Relaxed surfaces of VTiC2 (R-3m)

Miller indices refer to the conventional cell with roughly a = 3.0 Å, c = 14.6 Å. A slab's termination, or an adsorbate's site, needn't be the most stable one. Unless it was free, the lattice is the bulk crystal's, which may come from another functional.

A (10-14) slab (14 C, 7 Ti and 7 V atoms), relaxed in PBEsol:
28
Lattice="2.9666 0 0 0 5.946 0 0 0 27.3524" pbc="T T F"
C 0 3.034 7.322
C 0 5.908 7.344
Ti 1.483 1.489 7.43
V 1.483 4.472 7.526
C 1.483 4.491 9.438
V 0 0.023 9.504
C 1.483 1.452 9.478
Ti 0 2.953 9.507
C 0 0.029 11.549
V 1.483 1.478 11.559
C 0 2.929 11.606
Ti 1.483 4.454 11.572
C 1.483 1.512 13.649
V 0 2.96 13.676
C 1.483 4.408 13.704
Ti 0 5.933 13.676
C 0 2.991 15.746
Ti 1.483 1.466 15.781
V 1.483 4.442 15.793
C 0 5.892 15.803
Ti 0 2.967 17.845
V 0 5.897 17.849
C 1.483 1.429 17.914
C 1.483 4.468 17.874
V 1.483 1.448 19.827
Ti 1.483 4.431 19.923
C 0 0.012 20.008
C 0 2.886 20.031
